Relaxed structures from a DFT study of interstitial Ge at the 30° Shockley partial in Ge (Fd-3m)

They can include metastable forms and reference structures, such as a clean host or a free molecule. Learned potentials proposed many of the starting structures, and made any amorphous part.

The defect in the perfect supercell (Ge577), relaxed in r2SCAN:
577
Lattice="20.8635 -19.6703 0 20.8635 19.6703 0 0 0 16.0607" pbc="T T T"
Ge 20.87 -17.199 0.001
Ge 23.187 -16.386 0.002
Ge 16.227 -13.922 -0.001
Ge 23.181 -13.929 -0.001
Ge 18.546 -13.107 0.001
Ge 25.498 -13.114 0.001
Ge 11.591 -10.65 0
Ge 18.543 -10.65 -0.001
Ge 25.491 -10.657 -0.001
Ge 13.908 -9.832 0
Ge 20.861 -9.833 -0.001
Ge 27.808 -9.84 0.003
Ge 13.909 -7.375 0
Ge 20.858 -7.376 -0.002
Ge 27.788 -7.382 0.004
Ge 9.275 -6.556 0.002
Ge 16.225 -6.556 0
Ge 23.174 -6.556 -0.001
Ge 30.099 -6.551 0.025
Ge 9.275 -4.099 0.002
Ge 16.226 -4.099 0
Ge 4.646 -3.276 0.005
Ge 11.591 -3.28 0.002
Ge 18.542 -3.28 0
Ge 25.491 -3.277 -0.002
Ge 32.425 -3.257 0.03
Ge 4.64 -0.82 0.002
Ge 11.591 -0.823 0.002
Ge 18.544 -0.823 0.001
Ge 39.423 -0.795 0.006
Ge 0.016 0.015 0.004
Ge 6.957 -0.002 0.003
Ge 13.908 -0.005 0.002
Ge 20.861 -0.003 0
Ge 27.811 0.003 -0.001
Ge 34.755 0.033 0.025
Ge 6.952 2.454 0.001
Ge 13.908 2.451 0.002
Ge 20.865 2.453 0
Ge 27.816 2.461 -0.002
Ge 34.768 2.49 0.005
Ge 9.27 3.269 0.003
Ge 16.226 3.267 0.004
Ge 23.18 3.275 0.001
Ge 30.131 3.285 -0.001
Ge 37.092 3.291 0.003
Ge 9.264 5.725 0.001
Ge 16.23 5.723 0.005
Ge 23.185 5.733 0.002
Ge 30.136 5.742 -0.001
Ge 11.583 6.536 0.003
Ge 18.548 6.537 0.006
Ge 25.501 6.555 0.002
Ge 32.452 6.563 0
Ge 11.572 8.993 0.005
Ge 18.564 8.994 0.009
Ge 25.505 9.013 0.003
Ge 13.901 9.776 0.011
Ge 20.876 9.826 0.005
Ge 27.821 9.836 0.002
Ge 20.889 12.282 0.01
Ge 27.824 12.293 0.002
Ge 23.201 13.115 0.007
Ge 23.194 15.572 0.006
Ge 18.598 16.419 0.012
Ge 37.137 -4.048 0.054
Ge 13.878 12.233 0.054
Ge 16.297 13.065 0.113
Ge 19.707 -16.384 2.009
Ge 19.704 -13.928 2.007
Ge 26.655 -13.936 2.008
Ge 15.067 -13.106 2.009
Ge 22.021 -13.111 2.008
Ge 22.018 -10.654 2.006
Ge 28.967 -10.663 2.008
Ge 15.067 -10.649 2.007
Ge 10.432 -9.832 2.009
Ge 17.384 -9.831 2.008
Ge 24.334 -9.835 2.008
Ge 10.434 -7.375 2.008
Ge 17.383 -7.375 2.007
Ge 24.326 -7.379 2.007
Ge 31.277 -7.389 2.013
Ge 12.75 -6.556 2.009
Ge 19.7 -6.556 2.007
Ge 26.64 -6.556 2.014
Ge 33.588 -6.549 2.041
Ge 5.803 -4.098 2.011
Ge 12.75 -4.099 2.009
Ge 19.701 -4.099 2.007
Ge 26.647 -4.098 2.006
Ge 33.606 -4.094 2.014
Ge 8.118 -3.278 2.011
Ge 15.067 -3.28 2.009
Ge 22.017 -3.279 2.006
Ge 28.963 -3.273 2.011
Ge 35.914 -3.257 2.042
Ge 1.167 -0.814 2.012
Ge 8.116 -0.821 2.01
Ge 15.067 -0.823 2.009
Ge 22.02 -0.823 2.006
Ge 28.97 -0.815 2.006
Ge 35.936 -0.799 2.014
Ge 3.484 0.003 2.011
Ge 10.432 -0.004 2.01
Ge 17.384 -0.006 2.01
Ge 24.336 0 2.007
Ge 31.285 0.011 2.011
Ge 38.256 0.013 2.013
Ge 3.479 2.461 2.009
Ge 10.431 2.453 2.009
Ge 17.387 2.451 2.01
Ge 24.34 2.457 2.007
Ge 31.291 2.469 2.007
Ge 38.252 2.471 2.008
Ge 5.796 3.277 2.009
Ge 12.748 3.269 2.011
Ge 19.705 3.268 2.01
Ge 26.656 3.279 2.007
Ge 33.605 3.296 2.015
Ge 12.747 5.726 2.011
Ge 19.712 5.725 2.012
Ge 26.661 5.736 2.008
Ge 33.611 5.751 2.009
Ge 15.068 6.535 2.015
Ge 8.109 6.55 2.009
Ge 22.026 6.55 2.011
Ge 28.976 6.559 2.008
Ge 15.072 8.992 2.025
Ge 22.033 9.007 2.013
Ge 28.979 9.016 2.008
Ge 10.421 9.824 2.013
Ge 17.396 9.79 2.022
Ge 24.348 9.833 2.012
Ge 24.355 12.29 2.014
Ge 19.75 13.118 2.023
Ge 26.669 13.115 2.012
Ge 19.728 15.576 2.025
Ge 22.043 16.398 2.017
Ge 17.461 12.241 2.122
Ge 20.866 -17.206 4.016
Ge 23.183 -16.389 4.016
Ge 16.227 -13.926 4.014
Ge 23.179 -13.932 4.014
Ge 18.544 -13.108 4.015
Ge 25.497 -13.115 4.016
Ge 18.543 -10.652 4.014
Ge 25.493 -10.657 4.014
Ge 11.59 -10.649 4.016
Ge 13.908 -9.831 4.016
Ge 20.859 -9.833 4.015
Ge 27.809 -9.838 4.016
Ge 13.909 -7.375 4.015
Ge 20.856 -7.376 4.014
Ge 27.805 -7.381 4.014
Ge 9.278 -6.555 4.017
Ge 16.225 -6.556 4.015
Ge 23.171 -6.556 4.015
Ge 30.121 -6.556 4.019
Ge 9.276 -4.099 4.017
Ge 16.225 -4.099 4.015
Ge 23.175 -4.099 4.013
Ge 30.127 -4.098 4.012
Ge 37.102 -4.092 4.026
Ge 4.648 -3.276 4.021
Ge 11.592 -3.28 4.018
Ge 18.542 -3.28 4.015
Ge 25.49 -3.276 4.015
Ge 32.442 -3.27 4.019
Ge 4.641 -0.819 4.018
Ge 11.591 -0.823 4.017
Ge 18.544 -0.824 4.016
Ge 25.495 -0.819 4.013
Ge 32.451 -0.812 4.013
Ge 39.416 -0.812 4.018
Ge 0.006 0.007 4.018
Ge 6.958 0 4.018
Ge 13.908 -0.005 4.018
Ge 20.861 -0.005 4.015
Ge 27.811 0.004 4.014
Ge 34.766 0.013 4.019
Ge 6.955 2.457 4.016
Ge 13.909 2.452 4.017
Ge 20.866 2.45 4.015
Ge 27.815 2.461 4.014
Ge 34.772 2.472 4.015
Ge 9.272 3.274 4.017
Ge 16.227 3.266 4.019
Ge 23.181 3.275 4.016
Ge 30.13 3.285 4.015
Ge 37.09 3.288 4.016
Ge 9.269 5.731 4.016
Ge 16.231 5.722 4.022
Ge 23.186 5.732 4.017
Ge 30.135 5.742 4.014
Ge 11.587 6.548 4.018
Ge 18.55 6.537 4.022
Ge 25.502 6.555 4.017
Ge 32.45 6.566 4.016
Ge 11.586 9.006 4.017
Ge 18.561 8.993 4.031
Ge 25.507 9.012 4.018
Ge 13.903 9.823 4.022
Ge 20.873 9.828 4.021
Ge 27.822 9.836 4.017
Ge 13.908 12.281 4.026
Ge 20.891 12.286 4.032
Ge 27.827 12.293 4.016
Ge 16.218 13.12 4.045
Ge 23.203 13.114 4.024
Ge 23.197 15.572 4.023
Ge 18.554 16.401 4.023
Ge 19.705 -16.386 6.023
Ge 19.703 -13.929 6.021
Ge 26.655 -13.935 6.022
Ge 15.066 -13.107 6.022
Ge 22.02 -13.111 6.022
Ge 15.067 -10.651 6.022
Ge 22.018 -10.654 6.021
Ge 28.97 -10.66 6.021
Ge 10.432 -9.831 6.024
Ge 17.384 -9.832 6.022
Ge 24.334 -9.835 6.021
Ge 10.435 -7.375 6.024
Ge 17.383 -7.375 6.022
Ge 24.331 -7.379 6.019
Ge 31.286 -7.382 6.019
Ge 12.751 -6.556 6.024
Ge 19.698 -6.556 6.022
Ge 26.646 -6.556 6.019
Ge 33.601 -6.553 6.022
Ge 5.805 -4.099 6.026
Ge 12.751 -4.099 6.024
Ge 19.7 -4.1 6.021
Ge 26.65 -4.099 6.018
Ge 33.61 -4.096 6.019
Ge 8.12 -3.278 6.026
Ge 15.067 -3.28 6.024
Ge 22.016 -3.279 6.021
Ge 28.965 -3.275 6.019
Ge 35.924 -3.268 6.023
Ge 1.165 -0.817 6.024
Ge 8.116 -0.821 6.024
Ge 15.068 -0.824 6.024
Ge 22.02 -0.823 6.021
Ge 28.972 -0.817 6.019
Ge 35.933 -0.809 6.02
Ge 3.482 0.003 6.025
Ge 10.433 -0.003 6.025
Ge 17.385 -0.007 6.025
Ge 24.336 0 6.021
Ge 31.287 0.009 6.019
Ge 38.251 0.009 6.022
Ge 17.388 2.449 6.025
Ge 3.478 2.46 6.023
Ge 10.431 2.454 6.024
Ge 24.34 2.457 6.022
Ge 31.292 2.466 6.019
Ge 38.251 2.467 6.021
Ge 5.795 3.278 6.024
Ge 12.749 3.272 6.025
Ge 19.706 3.265 6.024
Ge 26.655 3.279 6.022
Ge 33.608 3.29 6.021
Ge 12.749 5.729 6.023
Ge 19.713 5.72 6.025
Ge 26.66 5.737 6.023
Ge 33.613 5.746 6.02
Ge 15.067 6.545 6.026
Ge 22.027 6.549 6.026
Ge 8.109 6.553 6.023
Ge 28.975 6.561 6.022
Ge 15.07 9.003 6.024
Ge 22.034 9.007 6.026
Ge 28.98 9.017 6.023
Ge 10.424 9.831 6.022
Ge 17.387 9.824 6.026
Ge 24.349 9.832 6.027
Ge 17.401 12.283 6.026
Ge 24.36 12.29 6.027
Ge 19.715 13.117 6.027
Ge 26.672 13.114 6.026
Ge 19.716 15.574 6.025
Ge 22.032 16.396 6.027
Ge 20.865 -17.206 8.029
Ge 23.183 -16.389 8.031
Ge 16.227 -13.925 8.028
Ge 23.179 -13.932 8.028
Ge 18.544 -13.108 8.03
Ge 25.496 -13.114 8.03
Ge 18.543 -10.651 8.029
Ge 25.492 -10.657 8.027
Ge 11.591 -10.65 8.03
Ge 13.908 -9.832 8.03
Ge 20.86 -9.833 8.029
Ge 27.809 -9.838 8.027
Ge 13.909 -7.375 8.031
Ge 20.857 -7.376 8.028
Ge 27.804 -7.381 8.023
Ge 9.277 -6.555 8.033
Ge 16.225 -6.556 8.031
Ge 23.172 -6.556 8.026
Ge 30.118 -6.555 8.02
Ge 9.276 -4.099 8.033
Ge 16.226 -4.099 8.031
Ge 23.174 -4.1 8.026
Ge 30.125 -4.098 8.023
Ge 37.1 -4.093 8.018
Ge 4.645 -3.276 8.033
Ge 11.593 -3.28 8.033
Ge 18.543 -3.281 8.031
Ge 25.488 -3.277 8.025
Ge 32.438 -3.267 8.017
Ge 4.64 -0.819 8.031
Ge 11.591 -0.823 8.032
Ge 18.545 -0.824 8.031
Ge 25.495 -0.82 8.027
Ge 32.449 -0.81 8.023
Ge 39.415 -0.812 8.026
Ge 0.005 0.006 8.031
Ge 6.957 0 8.032
Ge 13.909 -0.005 8.032
Ge 20.862 -0.005 8.031
Ge 27.811 0.004 8.026
Ge 34.764 0.016 8.021
Ge 6.954 2.457 8.03
Ge 13.909 2.452 8.031
Ge 20.866 2.451 8.031
Ge 27.816 2.461 8.028
Ge 34.772 2.473 8.024
Ge 9.271 3.274 8.032
Ge 16.227 3.268 8.032
Ge 23.181 3.275 8.031
Ge 30.13 3.286 8.026
Ge 37.09 3.288 8.028
Ge 9.269 5.731 8.029
Ge 16.229 5.725 8.03
Ge 23.186 5.732 8.032
Ge 30.136 5.743 8.027
Ge 11.586 6.548 8.03
Ge 18.549 6.538 8.029
Ge 25.501 6.555 8.032
Ge 32.452 6.565 8.028
Ge 11.585 9.006 8.026
Ge 18.56 8.993 8.02
Ge 25.506 9.012 8.033
Ge 13.902 9.825 8.028
Ge 20.873 9.828 8.033
Ge 27.822 9.836 8.033
Ge 13.907 12.282 8.017
Ge 20.889 12.286 8.021
Ge 27.826 12.293 8.033
Ge 16.217 13.121 8.008
Ge 23.201 13.115 8.031
Ge 23.193 15.572 8.031
Ge 18.552 16.401 8.028
Ge 17.455 12.245 9.936
Ge 19.707 -16.384 10.037
Ge 19.704 -13.927 10.036
Ge 26.654 -13.936 10.036
Ge 15.067 -13.106 10.036
Ge 22.021 -13.111 10.037
Ge 22.018 -10.654 10.035
Ge 28.966 -10.662 10.033
Ge 15.068 -10.65 10.037
Ge 10.432 -9.832 10.039
Ge 17.385 -9.832 10.037
Ge 24.334 -9.836 10.035
Ge 10.434 -7.375 10.04
Ge 17.384 -7.375 10.037
Ge 24.327 -7.379 10.032
Ge 31.274 -7.388 10.024
Ge 12.751 -6.556 10.039
Ge 19.701 -6.556 10.037
Ge 26.64 -6.556 10.027
Ge 33.582 -6.544 10
Ge 5.801 -4.099 10.039
Ge 12.751 -4.099 10.039
Ge 19.702 -4.099 10.037
Ge 26.644 -4.099 10.03
Ge 33.599 -4.088 10.02
Ge 8.117 -3.278 10.04
Ge 15.067 -3.28 10.039
Ge 22.018 -3.279 10.036
Ge 28.958 -3.273 10.025
Ge 35.909 -3.254 10.002
Ge 1.166 -0.814 10.037
Ge 8.115 -0.822 10.039
Ge 15.068 -0.823 10.039
Ge 22.021 -0.823 10.037
Ge 28.97 -0.815 10.033
Ge 35.935 -0.796 10.024
Ge 3.483 0.003 10.04
Ge 10.432 -0.004 10.04
Ge 17.385 -0.005 10.039
Ge 24.337 0 10.036
Ge 31.283 0.015 10.026
Ge 38.254 0.014 10.031
Ge 3.478 2.46 10.037
Ge 10.43 2.453 10.038
Ge 17.387 2.452 10.039
Ge 24.34 2.457 10.037
Ge 31.291 2.472 10.031
Ge 38.252 2.471 10.034
Ge 5.795 3.277 10.038
Ge 12.748 3.27 10.04
Ge 19.705 3.27 10.039
Ge 26.657 3.279 10.037
Ge 33.607 3.295 10.028
Ge 12.746 5.726 10.036
Ge 19.71 5.727 10.039
Ge 26.661 5.736 10.038
Ge 33.612 5.75 10.034
Ge 15.066 6.539 10.039
Ge 8.108 6.551 10.037
Ge 22.025 6.551 10.041
Ge 28.977 6.559 10.037
Ge 15.069 8.996 10.026
Ge 22.032 9.008 10.039
Ge 28.98 9.016 10.039
Ge 10.42 9.825 10.031
Ge 17.394 9.793 10.031
Ge 24.347 9.833 10.041
Ge 24.352 12.291 10.04
Ge 19.746 13.12 10.031
Ge 26.667 13.114 10.041
Ge 19.723 15.577 10.026
Ge 22.038 16.398 10.04
Ge 16.289 13.07 11.943
Ge 20.869 -17.201 12.043
Ge 23.186 -16.387 12.046
Ge 16.228 -13.922 12.043
Ge 23.18 -13.93 12.043
Ge 18.546 -13.107 12.044
Ge 25.497 -13.115 12.045
Ge 11.591 -10.65 12.046
Ge 18.544 -10.65 12.044
Ge 25.491 -10.658 12.042
Ge 13.908 -9.832 12.046
Ge 20.861 -9.833 12.044
Ge 27.807 -9.841 12.041
Ge 13.909 -7.375 12.046
Ge 20.858 -7.376 12.044
Ge 27.787 -7.383 12.036
Ge 9.275 -6.556 12.048
Ge 16.226 -6.556 12.046
Ge 23.174 -6.556 12.043
Ge 30.097 -6.552 12.015
Ge 9.275 -4.099 12.047
Ge 16.226 -4.099 12.046
Ge 23.175 -4.099 12.043
Ge 30.108 -4.095 12.035
Ge 37.129 -4.051 11.985
Ge 4.645 -3.277 12.049
Ge 11.591 -3.28 12.047
Ge 18.543 -3.28 12.046
Ge 25.491 -3.277 12.041
Ge 32.416 -3.251 12.006
Ge 4.639 -0.82 12.046
Ge 11.59 -0.823 12.047
Ge 18.545 -0.823 12.046
Ge 25.495 -0.82 12.043
Ge 32.442 -0.795 12.035
Ge 39.421 -0.797 12.036
Ge 0.014 0.013 12.047
Ge 6.956 -0.002 12.048
Ge 13.908 -0.005 12.047
Ge 20.861 -0.003 12.046
Ge 27.811 0.004 12.042
Ge 34.756 0.034 12.016
Ge 6.952 2.455 12.045
Ge 13.908 2.452 12.046
Ge 20.864 2.454 12.046
Ge 27.816 2.461 12.043
Ge 34.769 2.489 12.037
Ge 9.27 3.27 12.047
Ge 16.226 3.268 12.048
Ge 23.181 3.275 12.046
Ge 30.132 3.285 12.043
Ge 37.092 3.291 12.042
Ge 9.264 5.726 12.043
Ge 16.228 5.725 12.046
Ge 23.185 5.733 12.047
Ge 30.136 5.742 12.044
Ge 11.583 6.538 12.046
Ge 18.547 6.54 12.049
Ge 25.501 6.555 12.047
Ge 32.452 6.563 12.045
Ge 11.573 8.995 12.036
Ge 18.561 8.997 12.041
Ge 25.505 9.013 12.048
Ge 13.902 9.782 12.046
Ge 20.874 9.827 12.049
Ge 27.82 9.836 12.047
Ge 13.877 12.241 11.983
Ge 20.886 12.285 12.042
Ge 27.823 12.293 12.047
Ge 23.198 13.116 12.05
Ge 23.192 15.573 12.047
Ge 18.593 16.415 12.046
Ge 31.153 -7.428 14.05
Ge 26.647 -4.098 14.049
Ge 33.542 -4.047 14.041
Ge 28.961 -3.272 14.049
Ge 28.969 -0.815 14.049
Ge 31.284 0.012 14.049
Ge 19.715 -16.377 14.053
Ge 19.707 -13.921 14.052
Ge 26.65 -13.94 14.052
Ge 15.067 -13.107 14.052
Ge 22.024 -13.108 14.053
Ge 15.068 -10.65 14.052
Ge 22.02 -10.652 14.051
Ge 28.952 -10.673 14.051
Ge 10.431 -9.832 14.054
Ge 17.385 -9.832 14.053
Ge 24.336 -9.834 14.051
Ge 10.433 -7.375 14.054
Ge 17.384 -7.375 14.052
Ge 24.331 -7.378 14.05
Ge 12.75 -6.556 14.054
Ge 19.701 -6.556 14.052
Ge 26.646 -6.555 14.051
Ge 33.476 -6.606 14.051
Ge 5.801 -4.099 14.056
Ge 12.75 -4.099 14.054
Ge 19.701 -4.099 14.052
Ge 8.117 -3.279 14.056
Ge 15.067 -3.28 14.054
Ge 22.018 -3.279 14.052
Ge 35.933 -3.137 14.051
Ge 1.168 -0.812 14.055
Ge 8.114 -0.822 14.054
Ge 15.067 -0.823 14.054
Ge 22.02 -0.822 14.052
Ge 35.933 -0.672 14.051
Ge 3.485 0.004 14.056
Ge 10.431 -0.005 14.056
Ge 17.385 -0.005 14.055
Ge 24.337 0 14.052
Ge 38.283 0.033 14.052
Ge 3.478 2.461 14.053
Ge 10.429 2.452 14.054
Ge 17.387 2.452 14.055
Ge 24.34 2.457 14.053
Ge 31.291 2.469 14.05
Ge 38.258 2.488 14.052
Ge 5.795 3.275 14.054
Ge 12.747 3.267 14.056
Ge 19.704 3.27 14.055
Ge 26.656 3.279 14.053
Ge 33.608 3.291 14.052
Ge 12.744 5.724 14.054
Ge 19.71 5.727 14.055
Ge 26.66 5.737 14.054
Ge 33.612 5.747 14.052
Ge 8.104 6.541 14.053
Ge 15.065 6.532 14.058
Ge 22.026 6.55 14.056
Ge 28.976 6.56 14.053
Ge 15.068 8.987 14.056
Ge 22.032 9.008 14.056
Ge 28.979 9.017 14.054
Ge 10.411 9.792 14.052
Ge 17.391 9.784 14.059
Ge 24.347 9.833 14.057
Ge 17.459 12.243 14.052
Ge 24.352 12.29 14.057
Ge 19.755 13.126 14.059
Ge 26.666 13.114 14.057
Ge 15.057 13.933 14.062
Ge 19.729 15.582 14.057
Ge 22.044 16.401 14.059
Ge 23.175 -4.099 16.058
Ge 30.114 -4.093 16.058
Ge 25.495 -0.82 16.059
Ge 32.443 -0.8 16.058
